Relaxed structures from a DFT study of these cases:
- MoO2Cl2 adsorbed on a full inhibitor layer of CF3C2H4SH (bound by CF3C2H4SH + NH2* → C3H4SF3* + NH3; 3.4 per nm²) on amorphous Si3N4 with 4.3 NH2 and 4.3 NH per nm²
- the reaction [C3H4F3S]* + MoO2Cl2 → Cl* + [C3H4F3S]MoO2Cl at a full inhibitor layer of CF3C2H4SH (bound by CF3C2H4SH + NH2* → C3H4SF3* + NH3; 3.4 per nm²) on amorphous Si3N4 with 4.3 NH2 and 4.3 NH per nm²
- the reaction N-H* + MoO2Cl2 → N-MoO2Cl* + HCl at a full inhibitor layer of CF3C2H4SH (bound by CF3C2H4SH + NH2* → C3H4SF3* + NH3; 3.4 per nm²) on amorphous Si3N4 with 4.3 NH2 and 4.3 NH per nm²
- MoO2Cl2 adsorbed on a full inhibitor layer of CF3C2H4SH (bound by CF3C2H4SH + NH2* → C3H4SF3* + NH3; 3.4 per nm²), less one molecule per cell, on amorphous Si3N4 with 4.3 NH2 and 4.3 NH per nm²
- the reaction N-H* + MoO2Cl2 → N-MoO2Cl* + HCl at a full inhibitor layer of CF3C2H4SH (bound by CF3C2H4SH + NH2* → C3H4SF3* + NH3; 3.4 per nm²), less one molecule per cell, on amorphous Si3N4 with 4.3 NH2 and 4.3 NH per nm²
- the reaction [C3H4F3S]* + MoO2Cl2 → Cl* + [C3H4F3S]MoO2Cl at a full inhibitor layer of CF3C2H4SH (bound by CF3C2H4SH + NH2* → C3H4SF3* + NH3; 3.4 per nm²), less one molecule per cell, on amorphous Si3N4 with 4.3 NH2 and 4.3 NH per nm²

They can include metastable forms and reference structures, such as a clean host or a free molecule. Learned potentials proposed many of the starting structures, and made any amorphous part.

A slab (C9Cl2F9H34MoN43O2S3Si31), relaxed in r2SCAN+rVV10 with the first 39 atoms held:
134
Lattice="10.7284 0 0 0.5929 10.8538 0 0 0 27.5" pbc="T T F"
H 2.188 4.547 6
H 5.754 2.33 6.18
H 10.494 4.261 6.169
H 3.997 7.335 6.398
H 6.981 8.052 6.417
H 3.483 2.948 6.589
H 6.258 10.457 6.727
H 5.228 4.859 6.786
Si 1.007 4.577 6.898
H 1.956 8.568 7.009
H 10.335 1.802 7.178
N 3.734 6.919 7.282
Si 5.192 1.868 7.478
N 3.711 2.662 7.536
N 8.811 6.255 7.483
H 2.967 10.382 7.474
N 5.474 0.144 7.553
H 8.732 0.884 7.605
H 11.187 8.916 7.608
N 0.959 6.191 7.706
Si 7.428 7.49 7.714
N 8.138 0.096 7.828
Si 4.791 5.75 7.882
Si 2.231 7.385 7.867
N 10.335 8.554 8.019
N 1.193 3.546 8.275
Si 10.277 6.88 8.401
N 3.258 10.443 8.433
Si 10.619 2.415 8.501
N 6.178 6.616 8.522
Si 6.697 0.455 8.707
N 6.376 2.136 8.839
Si 2.889 3.427 8.774
Si 9.291 9.658 8.783
Si 8.696 4.95 8.914
N 7.897 8.588 8.904
N 9.094 3.269 8.985
N 3.942 4.813 9.137
N 2.371 7.853 9.543
N 0.553 1.144 9.55
Si 2.275 0.803 9.613
Si 3.484 9.263 9.634
Si 7.496 3.029 9.829
N 9.799 5.948 9.785
N 7.271 4.738 9.889
N 3.083 2.275 10.01
N 4.981 8.635 10.013
Si 6.639 8.918 10.04
Si 6.42 6.197 10.218
N 7.102 10.533 10.336
N 9.65 10.553 10.305
Si 3.92 5.095 10.827
N 3.441 10.573 10.802
Si 10.549 0.265 10.882
Si 1.961 7.068 11.104
N 7.036 7.585 11.092
N 5.003 6.291 11.238
N 2.295 5.335 11.303
N 7.801 2.454 11.448
Si 10.012 5.765 11.453
Si 8.426 10.354 11.496
Si 3.668 2.466 11.634
N 4.66 3.804 11.615
Si 4.697 7.947 11.624
N 0.98 9.677 11.572
N 11.095 7.07 11.702
N 10.474 4.121 11.879
N 3.033 7.989 12.143
Si 9.431 2.73 12.234
N 4.747 1.283 12.251
N 10.539 1.361 12.253
N 8.958 8.877 12.319
Si 4.386 10.712 12.258
Si 1.424 4.263 12.406
Si 10.634 8.584 12.385
H 5.101 4.078 12.488
N 8.705 6.04 12.517
Si 7.91 7.534 12.54
Si 6.464 1.785 12.567
N 2.234 2.733 12.599
N 5.277 9.284 12.588
Si 2.13 9.354 12.83
N 7.385 0.385 12.899
Si 1.322 1.394 13.26
N 2.946 10.815 13.303
H 8.743 5.536 13.399
H 5.574 9.155 13.554
H 7.754 10.643 13.69
N 0.834 8.807 13.835
N 6.294 2.859 13.903
H 8.759 1.665 14.045
N 8.96 2.668 13.958
H 5.364 2.768 14.308
S 1.104 5.134 14.338
H 9.819 2.782 14.521
S 6.922 7.564 14.453
H 0.93 8.096 14.546
H 3.455 5.631 14.714
H 9.211 7.145 15.13
H 3.028 3.966 15.161
C 2.708 5.006 15.209
S 0.982 1.89 15.322
O 8.544 4.884 15.289
H 8.771 8.865 15.305
Mo 7.507 3.535 15.373
C 8.435 7.839 15.457
H 2 10.389 15.64
H 11.039 10.782 15.964
C 0.745 0.251 16.121
Cl 6.094 0.021 16.177
F 2.029 7.712 16.262
H 7 0.925 16.452
O 8.097 2.367 16.476
Cl 5.678 4.349 16.491
F 4.098 7.188 16.594
C 2.527 5.414 16.673
C 2.839 6.862 16.947
C 8.101 7.587 16.919
H 1.51 5.222 17.017
H 7.697 6.584 17.059
H 3.199 4.835 17.306
H 7.371 8.31 17.284
F 3.743 10.156 17.419
F 3.132 1.468 17.526
F 10.256 6.768 17.459
C 1.032 0.332 17.614
F 9.938 8.905 17.639
C 9.331 7.7 17.777
C 2.5 0.356 17.957
H 0.558 1.199 18.079
H 1.221 10.29 18.089
F 2.695 7.156 18.247
F 9.047 7.55 19.078
F 2.68 0.297 19.289

A slab (C9ClF9H33MoN43O2S3Si31), relaxed in r2SCAN+rVV10 with the first 39 atoms held:
132
Lattice="10.7284 0 0 0.5929 10.8538 0 0 0 27.5" pbc="T T F"
H 2.188 4.547 6
H 5.754 2.33 6.18
H 10.494 4.261 6.169
H 3.997 7.335 6.398
H 6.981 8.052 6.417
H 3.483 2.948 6.589
H 6.258 10.457 6.727
H 5.228 4.859 6.786
Si 1.007 4.577 6.898
H 1.956 8.568 7.009
H 10.335 1.802 7.178
N 3.734 6.919 7.282
Si 5.192 1.868 7.478
N 3.711 2.662 7.536
N 8.811 6.255 7.483
H 2.967 10.382 7.474
N 5.474 0.144 7.553
H 8.732 0.884 7.605
H 11.187 8.916 7.608
N 0.959 6.191 7.706
Si 7.428 7.49 7.714
N 8.138 0.096 7.828
Si 4.791 5.75 7.882
Si 2.231 7.385 7.867
N 10.335 8.554 8.019
N 1.193 3.546 8.275
Si 10.277 6.88 8.401
N 3.258 10.443 8.433
Si 10.619 2.415 8.501
N 6.178 6.616 8.522
Si 6.697 0.455 8.707
N 6.376 2.136 8.839
Si 2.889 3.427 8.774
Si 9.291 9.658 8.783
Si 8.696 4.95 8.914
N 7.897 8.588 8.904
N 9.094 3.269 8.985
N 3.942 4.813 9.137
N 2.371 7.853 9.543
N 0.556 1.146 9.549
Si 2.277 0.805 9.612
Si 3.484 9.263 9.633
Si 7.495 3.028 9.833
N 9.796 5.951 9.787
N 7.272 4.738 9.891
N 3.087 2.275 10.009
N 4.98 8.635 10.011
Si 6.639 8.919 10.04
Si 6.42 6.198 10.219
N 7.103 10.534 10.335
N 9.653 10.559 10.301
Si 3.921 5.093 10.827
N 3.441 10.573 10.8
Si 10.551 0.268 10.881
Si 1.961 7.066 11.102
N 7.033 7.588 11.096
N 5.003 6.289 11.237
N 2.296 5.333 11.301
N 7.798 2.453 11.453
Si 10.007 5.767 11.456
Si 8.431 10.36 11.49
Si 3.669 2.465 11.635
N 4.661 3.803 11.618
Si 4.696 7.945 11.621
N 0.983 9.679 11.568
N 11.096 7.068 11.702
N 10.47 4.123 11.878
N 3.034 7.987 12.141
N 4.747 1.279 12.249
Si 9.427 2.731 12.238
N 10.537 1.362 12.253
N 8.965 8.882 12.307
Si 4.384 10.711 12.253
Si 1.422 4.262 12.404
Si 10.638 8.585 12.38
H 5.101 4.077 12.491
N 8.703 6.049 12.526
Si 7.915 7.545 12.54
Si 6.463 1.782 12.582
N 2.232 2.732 12.595
N 5.275 9.283 12.586
Si 2.132 9.354 12.827
N 7.39 0.381 12.9
Si 1.322 1.394 13.26
N 2.947 10.814 13.302
H 8.725 5.539 13.406
H 5.562 9.156 13.553
H 7.771 10.616 13.674
N 0.836 8.807 13.833
N 6.289 2.824 13.933
N 8.971 2.692 13.964
H 8.812 1.688 14.091
H 5.345 2.774 14.308
S 1.102 5.136 14.335
H 9.825 2.861 14.516
S 6.956 7.64 14.47
H 0.935 8.092 14.54
H 3.455 5.612 14.729
H 9.224 7.123 15.146
H 3.011 3.948 15.165
C 2.7 4.992 15.216
S 0.993 1.889 15.322
O 8.488 4.921 15.288
H 8.89 8.867 15.265
Mo 7.509 3.527 15.406
C 8.491 7.869 15.454
H 2.068 10.4 15.632
H 11.114 10.763 16.026
C 0.819 0.251 16.136
F 2.019 7.694 16.275
O 8.186 2.414 16.487
Cl 5.66 4.277 16.546
F 4.085 7.166 16.616
C 2.513 5.393 16.68
C 8.151 7.679 16.924
H 1.494 5.198 17.02
C 2.824 6.838 16.96
H 7.688 6.705 17.089
F 3.981 10.466 17.24
H 3.184 4.81 17.312
H 7.464 8.451 17.277
F 10.257 6.751 17.474
C 1.165 0.342 17.615
F 3.106 1.735 17.571
F 10.061 8.905 17.615
C 9.389 7.738 17.778
C 2.634 0.514 17.905
H 0.626 1.149 18.114
H 1.463 10.256 18.088
F 2.673 7.131 18.261
F 9.1 7.628 19.081
F 2.883 0.349 19.217

A slab (C9Cl2F9H34MoN43O2S3Si31), relaxed in r2SCAN+rVV10 with the first 39 atoms held:
134
Lattice="10.7284 0 0 0.5929 10.8538 0 0 0 27.5" pbc="T T F"
H 2.188 4.547 6
H 5.754 2.33 6.18
H 10.494 4.261 6.169
H 3.997 7.335 6.398
H 6.981 8.052 6.417
H 3.483 2.948 6.589
H 6.258 10.457 6.727
H 5.228 4.859 6.786
Si 1.007 4.577 6.898
H 1.956 8.568 7.009
H 10.335 1.802 7.178
N 3.734 6.919 7.282
Si 5.192 1.868 7.478
N 3.711 2.662 7.536
N 8.811 6.255 7.483
H 2.967 10.382 7.474
N 5.474 0.144 7.553
H 8.732 0.884 7.605
H 11.187 8.916 7.608
N 0.959 6.191 7.706
Si 7.428 7.49 7.714
N 8.138 0.096 7.828
Si 4.791 5.75 7.882
Si 2.231 7.385 7.867
N 10.335 8.554 8.019
N 1.193 3.546 8.275
Si 10.277 6.88 8.401
N 3.258 10.443 8.433
Si 10.619 2.415 8.501
N 6.178 6.616 8.522
Si 6.697 0.455 8.707
N 6.376 2.136 8.839
Si 2.889 3.427 8.774
Si 9.291 9.658 8.783
Si 8.696 4.95 8.914
N 7.897 8.588 8.904
N 9.094 3.269 8.985
N 3.942 4.813 9.137
N 2.371 7.853 9.543
Si 2.275 0.809 9.61
N 0.562 1.149 9.554
Si 3.46 9.268 9.651
Si 7.49 3.028 9.847
N 9.773 5.986 9.786
N 7.277 4.749 9.903
N 3.072 2.284 10.022
N 4.978 8.664 10.032
Si 6.627 8.94 10.014
Si 6.4 6.192 10.218
N 7.114 10.541 10.328
N 9.688 10.57 10.264
Si 3.912 5.056 10.83
N 3.428 10.576 10.797
Si 10.571 0.26 10.9
Si 2.001 7.072 11.111
N 4.985 6.265 11.192
N 6.912 7.65 11.19
N 2.301 5.331 11.292
Si 10.045 5.772 11.437
Si 8.469 10.353 11.438
N 7.756 2.455 11.467
Si 4.744 7.914 11.623
Si 3.622 2.446 11.666
N 4.627 3.775 11.651
N 0.411 7.054 11.719
N 1.035 9.704 11.651
N 10.502 4.139 11.79
N 3.069 8.01 12.124
N 9.037 8.845 12.115
N 4.706 1.224 12.229
N 10.445 1.389 12.234
Si 9.409 2.795 12.261
Si 4.278 10.714 12.287
Si 1.418 4.271 12.399
Si 10.69 8.589 12.354
Si 6.418 1.715 12.54
N 8.726 6.069 12.519
Si 8.012 7.576 12.477
N 2.179 2.721 12.643
H 5.026 4.04 12.551
N 7.258 0.24 12.838
N 5.179 9.224 12.798
H 6.147 9.553 12.84
Si 2.154 9.293 13.053
H 8.497 5.328 13.172
N 2.284 0.029 13.297
Si 1.194 1.386 13.255
H 8.197 10.838 13.752
N 6.2 2.743 13.876
N 9.032 3.283 13.877
N 0.73 8.779 13.876
H 6.972 3.296 14.216
H 9.812 3.777 14.313
S 1.189 5.254 14.319
H 8.728 2.57 14.53
Cl 7.563 8.155 14.491
H 5.601 2.401 14.614
S 5.056 6.215 14.61
H 0.759 8.102 14.625
O 3.21 8.752 14.638
H 3.277 4.326 15.084
Mo 4.871 8.643 15.07
S 0.366 1.483 15.231
H 7.909 5.314 15.227
O 5.533 10.199 15.288
C 2.269 4.371 15.492
H 1.869 3.368 15.619
H 2.613 10.665 15.746
H 5.597 4.299 15.825
C 5.868 5.34 15.995
C 7.375 5.454 16.167
C 1.612 0.656 16.291
H 2.423 1.353 16.5
H 7.663 6.421 16.579
F 7.624 3.146 16.679
C 2.249 5.134 16.809
H 2.883 6.022 16.765
F 10.345 9.975 16.797
H 5.369 5.669 16.907
F 1.417 8.783 16.977
C 7.898 4.404 17.113
H 1.237 5.461 17.062
F 9.238 4.483 17.235
Cl 4.853 8.127 17.304
C 0.737 9.82 17.525
C 0.99 0.212 17.609
F 3.882 3.641 17.68
C 2.71 4.267 17.948
H 0.379 0.997 18.058
F 1.817 3.286 18.22
F 7.372 4.511 18.343
H 2.387 10.837 18.312
F 11.081 9.422 18.754
F 2.885 4.967 19.077

A slab (C6ClF6H30N43S2Si31), relaxed in r2SCAN+rVV10 with the first 39 atoms held:
119
Lattice="10.7284 0 0 0.5929 10.8538 0 0 0 27.5" pbc="T T F"
H 2.188 4.547 6
H 5.754 2.33 6.18
H 10.494 4.261 6.169
H 3.997 7.335 6.398
H 6.981 8.052 6.417
H 3.483 2.948 6.589
H 6.258 10.457 6.727
H 5.228 4.859 6.786
Si 1.007 4.577 6.898
H 1.956 8.568 7.009
H 10.335 1.802 7.178
N 3.734 6.919 7.282
Si 5.192 1.868 7.478
N 3.711 2.662 7.536
N 8.811 6.255 7.483
H 2.967 10.382 7.474
N 5.474 0.144 7.553
H 8.732 0.884 7.605
H 11.187 8.916 7.608
N 0.959 6.191 7.706
Si 7.428 7.49 7.714
N 8.138 0.096 7.828
Si 4.791 5.75 7.882
Si 2.231 7.385 7.867
N 10.335 8.554 8.019
N 1.193 3.546 8.275
Si 10.277 6.88 8.401
N 3.258 10.443 8.433
Si 10.619 2.415 8.501
N 6.178 6.616 8.522
Si 6.697 0.455 8.707
N 6.376 2.136 8.839
Si 2.889 3.427 8.774
Si 9.291 9.658 8.783
Si 8.696 4.95 8.914
N 7.897 8.588 8.904
N 9.094 3.269 8.985
N 3.942 4.813 9.137
N 2.371 7.853 9.543
Si 2.258 0.797 9.613
N 0.537 1.134 9.555
Si 3.484 9.262 9.632
Si 7.499 3.028 9.842
N 9.798 5.96 9.782
N 7.273 4.739 9.89
N 3.071 2.265 10.002
N 4.982 8.64 10.025
Si 6.642 8.919 10.039
Si 6.421 6.195 10.213
N 7.1 10.532 10.346
N 9.643 10.519 10.318
Si 3.922 5.094 10.826
N 3.421 10.563 10.803
Si 10.524 0.269 10.897
Si 1.958 7.069 11.105
N 7.048 7.583 11.086
N 5.011 6.287 11.237
N 2.294 5.339 11.277
Si 10.034 5.758 11.442
N 7.791 2.465 11.464
Si 8.42 10.343 11.515
Si 3.653 2.449 11.627
N 4.623 3.796 11.616
Si 4.696 7.939 11.628
N 0.96 9.689 11.621
N 11.096 7.072 11.728
N 10.513 4.126 11.821
N 3.034 7.987 12.144
N 4.742 1.269 12.24
Si 4.381 10.707 12.246
N 10.492 1.368 12.258
Si 9.434 2.767 12.292
Si 1.433 4.245 12.361
Si 10.636 8.578 12.439
N 8.949 8.862 12.377
H 5.102 4.007 12.489
N 8.729 6.022 12.515
Si 7.931 7.501 12.517
Si 6.458 1.78 12.561
N 2.205 2.695 12.584
N 5.279 9.277 12.599
Si 2.137 9.351 12.844
N 7.391 0.391 12.901
H 8.575 5.339 13.247
Si 1.268 1.365 13.251
N 2.952 10.817 13.305
H 5.475 9.131 13.581
H 7.925 10.7 13.75
N 6.206 2.898 13.828
N 9.069 3.192 13.928
N 0.872 8.777 13.879
H 6.996 3.415 14.191
S 1.322 5.132 14.336
Cl 6.917 7.41 14.345
H 9.829 3.689 14.386
H 8.794 2.427 14.534
H 5.51 2.698 14.53
H 3.14 3.611 14.638
H 3.714 5.295 14.643
H 0.987 8.029 14.55
C 2.939 4.617 15.008
S 0.68 1.624 15.305
H 2.223 10.301 15.749
H 2.801 0.736 16.054
C 1.764 0.434 16.188
C 2.893 4.608 16.527
F 4.378 2.769 16.693
F 5.253 4.751 16.72
H 2.071 3.977 16.874
H 2.755 5.611 16.937
C 4.165 4.051 17.1
F 10.417 10.805 17.457
F 1.032 9.114 17.603
C 1.425 0.409 17.674
C 0.838 10.389 18.012
H 1.226 1.407 18.07
H 2.865 10.852 18.229
F 4.149 4.03 18.442
F 0.641 10.345 19.345

A molecule (C3ClF3H4MoO2S), relaxed in r2SCAN+rVV10:
15
C3ClF3H4MoO2S
F 2.296 0.42 2.341
C 1.063 -0.007 2.026
F 0.798 -1.078 2.803
F 0.196 0.961 2.383
C 0.957 -0.341 0.559
C -0.438 -0.83 0.207
S -0.555 -1.302 -1.566
H 1.705 -1.104 0.34
H 1.205 0.561 -0.002
H -1.194 -0.082 0.446
H -0.691 -1.739 0.752
Mo -1.122 0.747 -2.443
O -0.735 0.701 -4.078
O -0.17 1.896 -1.654
Cl -3.316 1.196 -2.115

A slab (C9F9H34N43S3Si31), relaxed in r2SCAN+rVV10 with the first 39 atoms held:
129
Lattice="10.7284 0 0 0.5929 10.8538 0 0 0 25" pbc="T T F"
H 2.188 4.547 6
H 5.754 2.33 6.18
H 10.494 4.261 6.169
H 3.997 7.335 6.398
H 6.981 8.052 6.418
H 3.483 2.948 6.589
H 6.258 10.457 6.727
H 5.228 4.859 6.786
Si 1.007 4.577 6.898
H 1.956 8.568 7.009
H 10.335 1.802 7.179
N 3.734 6.919 7.282
Si 5.192 1.868 7.478
N 3.711 2.662 7.536
N 8.811 6.255 7.483
H 2.967 10.382 7.474
N 5.474 0.144 7.553
H 8.732 0.884 7.606
H 11.187 8.916 7.608
N 0.959 6.191 7.706
Si 7.428 7.49 7.714
N 8.138 0.096 7.828
Si 4.791 5.75 7.882
Si 2.231 7.385 7.867
N 10.335 8.554 8.019
N 1.193 3.546 8.275
Si 10.277 6.88 8.401
N 3.258 10.443 8.433
Si 10.619 2.415 8.501
N 6.178 6.616 8.522
Si 6.697 0.455 8.707
N 6.376 2.136 8.839
Si 2.889 3.427 8.774
Si 9.291 9.658 8.783
Si 8.696 4.95 8.914
N 7.897 8.588 8.904
N 9.094 3.269 8.985
N 3.942 4.813 9.137
N 2.371 7.853 9.543
Si 2.257 0.798 9.613
N 0.538 1.146 9.568
Si 3.481 9.262 9.636
Si 7.498 3.026 9.845
N 9.796 5.958 9.783
N 7.276 4.74 9.899
N 3.08 2.26 9.994
N 4.981 8.648 10.036
Si 6.642 8.916 10.04
Si 6.42 6.198 10.216
N 7.1 10.53 10.344
N 9.643 10.537 10.314
Si 3.925 5.089 10.823
N 3.412 10.564 10.807
Si 10.524 0.278 10.907
Si 1.961 7.063 11.098
N 7.034 7.587 11.096
N 5.004 6.286 11.233
N 2.295 5.334 11.264
Si 10.025 5.762 11.446
N 7.787 2.456 11.468
Si 8.423 10.343 11.509
Si 3.662 2.444 11.614
N 4.635 3.791 11.605
Si 4.699 7.936 11.634
N 0.957 9.689 11.611
N 11.099 7.066 11.714
N 10.503 4.124 11.824
N 3.03 7.982 12.144
N 4.736 1.258 12.233
N 10.492 1.363 12.293
Si 9.425 2.766 12.303
Si 1.432 4.243 12.342
N 8.952 8.856 12.342
Si 4.368 10.702 12.252
Si 10.631 8.571 12.411
H 5.1 4.001 12.487
N 8.744 6.045 12.548
Si 7.904 7.513 12.548
Si 6.45 1.765 12.559
N 2.212 2.7 12.559
N 5.263 9.269 12.632
Si 2.128 9.346 12.836
N 7.388 0.381 12.906
H 8.49 5.275 13.157
Si 1.293 1.391 13.26
N 2.937 10.807 13.318
H 5.292 9.121 13.637
H 7.831 10.645 13.714
N 6.174 2.872 13.831
N 9.006 3.232 13.918
N 0.858 8.757 13.862
H 6.944 3.402 14.212
S 1.35 5.121 14.314
H 9.803 3.634 14.406
S 6.792 7.525 14.407
H 8.685 2.465 14.5
H 5.464 2.66 14.516
H 3.744 5.42 14.506
H 1.001 7.991 14.508
H 3.254 3.71 14.595
C 3.022 4.72 14.933
H 9.799 6.773 14.973
H 7.743 5.419 15.144
S 0.938 1.887 15.32
C 7.735 6.439 15.531
H 11.108 10.632 15.632
C 9.144 6.918 15.834
H 2.126 10.456 15.801
C 0.682 0.232 16.055
H 9.158 7.974 16.107
H 7.132 6.438 16.438
F 5.405 4.746 16.521
C 3.033 4.776 16.453
F 4.387 2.842 16.674
F 9.729 4.813 16.762
H 2.976 5.801 16.825
H 2.189 4.22 16.863
C 4.285 4.153 17.004
C 9.741 6.148 16.983
F 11.022 6.499 17.205
C 0.555 0.392 17.561
H 10.471 1.072 17.825
F 10.414 9.398 17.801
H 1.477 0.784 17.996
F 1.812 9.007 17.967
F 9.068 6.354 18.131
C 0.858 9.926 18.225
F 4.343 4.227 18.34
F 0.773 10.048 19.559

A slab (C9Cl2F9H34MoN43O2S3Si31), relaxed in r2SCAN+rVV10 with the first 39 atoms held:
134
Lattice="10.7284 0 0 0.5929 10.8538 0 0 0 27.5" pbc="T T F"
H 2.188 4.547 6
H 5.754 2.33 6.18
H 10.494 4.261 6.169
H 3.997 7.335 6.398
H 6.981 8.052 6.417
H 3.483 2.948 6.589
H 6.258 10.457 6.727
H 5.228 4.859 6.786
Si 1.007 4.577 6.898
H 1.956 8.568 7.009
H 10.335 1.802 7.178
N 3.734 6.919 7.282
Si 5.192 1.868 7.478
N 3.711 2.662 7.536
N 8.811 6.255 7.483
H 2.967 10.382 7.474
N 5.474 0.144 7.553
H 8.732 0.884 7.605
H 11.187 8.916 7.608
N 0.959 6.191 7.706
Si 7.428 7.49 7.714
N 8.138 0.096 7.828
Si 4.791 5.75 7.882
Si 2.231 7.385 7.867
N 10.335 8.554 8.019
N 1.193 3.546 8.275
Si 10.277 6.88 8.401
N 3.258 10.443 8.433
Si 10.619 2.415 8.501
N 6.178 6.616 8.522
Si 6.697 0.455 8.707
N 6.376 2.136 8.839
Si 2.889 3.427 8.774
Si 9.291 9.658 8.783
Si 8.696 4.95 8.914
N 7.897 8.588 8.904
N 9.094 3.269 8.985
N 3.942 4.813 9.137
N 2.371 7.853 9.543
Si 2.252 0.795 9.615
N 0.53 1.139 9.571
Si 3.481 9.263 9.635
Si 7.5 3.027 9.842
N 9.806 5.95 9.78
N 7.273 4.739 9.892
N 3.076 2.259 9.992
N 4.979 8.642 10.032
Si 6.64 8.917 10.037
Si 6.418 6.194 10.208
N 7.1 10.529 10.347
N 9.642 10.507 10.332
Si 3.926 5.097 10.824
N 3.41 10.563 10.809
Si 10.522 0.266 10.919
Si 1.954 7.075 11.103
N 7.061 7.574 11.067
N 5.01 6.293 11.238
N 2.298 5.345 11.277
Si 10.042 5.752 11.442
N 7.794 2.467 11.464
Si 8.413 10.331 11.527
Si 3.666 2.447 11.609
N 4.64 3.794 11.595
Si 4.685 7.943 11.636
N 0.952 9.684 11.64
N 11.09 7.077 11.715
N 10.513 4.116 11.828
N 4.741 1.264 12.229
N 3.026 7.985 12.152
N 10.502 1.361 12.298
Si 9.43 2.759 12.301
Si 1.437 4.243 12.347
Si 4.374 10.706 12.252
N 8.932 8.847 12.407
H 5.108 3.995 12.477
N 8.75 6.018 12.528
Si 7.922 7.478 12.502
Si 10.627 8.568 12.452
Si 6.457 1.769 12.553
N 2.221 2.704 12.559
N 5.275 9.277 12.606
N 7.388 0.387 12.902
Si 2.13 9.349 12.863
H 8.512 5.274 13.173
Si 1.306 1.392 13.265
N 2.947 10.812 13.323
H 5.433 9.136 13.598
N 6.184 2.89 13.818
H 7.922 10.726 13.773
N 9.022 3.21 13.928
N 0.862 8.77 13.89
H 3.697 5.704 13.971
H 6.974 3.395 14.198
Cl 6.756 7.254 14.239
S 1.375 5.147 14.31
H 9.834 3.593 14.405
H 8.711 2.433 14.505
H 5.525 2.619 14.534
H 3.476 4.009 14.457
H 0.981 8.033 14.573
C 3.173 5.037 14.661
S 0.986 1.907 15.332
H 8.424 5.661 15.634
F 3.806 7.687 15.618
O 7.803 10.14 15.727
H 0.845 10.495 15.839
H 2.598 10.673 15.977
C 3.544 5.372 16.094
C 1.048 0.293 16.196
H 4.617 5.199 16.222
H 9.957 5.222 16.402
C 9.041 5.805 16.521
C 3.294 6.799 16.502
S 9.647 7.528 16.455
F 1.975 7.083 16.603
F 6.924 3.827 16.669
H 3.014 4.732 16.803
Mo 7.995 9.034 17.001
O 6.555 8.212 17.285
F 8.821 3.116 17.44
C 0.905 0.597 17.682
C 7.815 3.981 17.682
F 3.84 7.06 17.698
C 8.296 5.407 17.782
H 10.625 0.943 17.919
H 7.412 6.03 17.935
H 1.607 1.375 17.989
F 0.983 9.205 18.242
F 3.054 9.82 18.399
C 1.784 10.25 18.54
H 8.933 5.484 18.664
F 7.203 3.583 18.805
Cl 8.597 10.181 18.851
F 1.602 10.526 19.846

A slab (C6ClF6H30N43S2Si31), relaxed in r2SCAN+rVV10 with the first 39 atoms held:
119
Lattice="10.7284 0 0 0.5929 10.8538 0 0 0 27.5" pbc="T T F"
H 2.188 4.547 6
H 5.754 2.33 6.18
H 10.494 4.261 6.169
H 3.997 7.335 6.398
H 6.981 8.052 6.417
H 3.483 2.948 6.589
H 6.258 10.457 6.727
H 5.228 4.859 6.786
Si 1.007 4.577 6.898
H 1.956 8.568 7.009
H 10.335 1.802 7.178
N 3.734 6.919 7.282
Si 5.192 1.868 7.478
N 3.711 2.662 7.536
N 8.811 6.255 7.483
H 2.967 10.382 7.474
N 5.474 0.144 7.553
H 8.732 0.884 7.605
H 11.187 8.916 7.608
N 0.959 6.191 7.706
Si 7.428 7.49 7.714
N 8.138 0.096 7.828
Si 4.791 5.75 7.882
Si 2.231 7.385 7.867
N 10.335 8.554 8.019
N 1.193 3.546 8.275
Si 10.277 6.88 8.401
N 3.258 10.443 8.433
Si 10.619 2.415 8.501
N 6.178 6.616 8.522
Si 6.697 0.455 8.707
N 6.376 2.136 8.839
Si 2.889 3.427 8.774
Si 9.291 9.658 8.783
Si 8.696 4.95 8.914
N 7.897 8.588 8.904
N 9.094 3.269 8.985
N 3.942 4.813 9.137
N 2.371 7.853 9.543
Si 2.257 0.797 9.615
N 0.537 1.145 9.57
Si 3.481 9.263 9.636
Si 7.5 3.026 9.843
N 9.802 5.95 9.78
N 7.273 4.738 9.892
N 3.079 2.261 9.994
N 4.98 8.643 10.032
Si 6.641 8.916 10.039
Si 6.421 6.194 10.214
N 7.1 10.53 10.344
N 9.645 10.529 10.321
Si 3.927 5.095 10.823
N 3.416 10.565 10.807
Si 10.528 0.274 10.915
Si 1.955 7.072 11.099
N 7.052 7.579 11.082
N 5.009 6.29 11.242
N 2.3 5.343 11.279
Si 10.033 5.753 11.442
N 7.792 2.456 11.466
Si 8.42 10.346 11.512
Si 3.666 2.447 11.613
N 4.644 3.791 11.593
Si 4.685 7.942 11.633
N 0.96 9.686 11.618
N 11.088 7.076 11.7
N 10.512 4.12 11.837
N 3.023 7.985 12.147
N 4.738 1.26 12.236
N 10.504 1.362 12.299
Si 9.432 2.763 12.307
Si 4.368 10.702 12.257
Si 1.438 4.25 12.358
Si 10.627 8.573 12.419
N 8.941 8.863 12.368
H 5.113 4.002 12.472
N 8.728 6.021 12.513
Si 7.929 7.499 12.513
Si 6.452 1.77 12.553
N 2.226 2.71 12.568
N 5.269 9.27 12.615
N 7.391 0.389 12.907
Si 2.123 9.346 12.858
H 8.575 5.334 13.242
Si 1.307 1.399 13.267
N 2.94 10.809 13.323
H 5.386 9.106 13.609
H 7.849 10.66 13.722
N 6.18 2.883 13.824
N 9.01 3.206 13.928
H 3.661 5.764 13.906
N 0.841 8.77 13.866
H 6.952 3.413 14.203
S 1.361 5.16 14.313
Cl 6.924 7.41 14.347
H 9.808 3.595 14.422
H 8.697 2.421 14.49
H 5.462 2.665 14.498
H 3.504 4.109 14.533
H 0.942 8.048 14.567
C 3.162 5.139 14.651
S 0.996 1.916 15.329
F 3.672 7.878 15.335
H 0.583 10.562 15.517
C 3.526 5.611 16.049
C 0.721 0.273 16.094
H 2.254 10.574 16.082
H 4.604 5.488 16.185
C 3.232 7.063 16.329
F 1.916 7.31 16.473
H 3.018 5.024 16.816
C 0.232 0.505 17.515
H 9.992 1.01 17.517
F 3.836 7.468 17.458
F 10.567 9.208 17.64
H 0.931 1.124 18.081
C 0.662 10.068 18.272
F 1.838 9.435 18.447
F 10.872 10.282 19.498
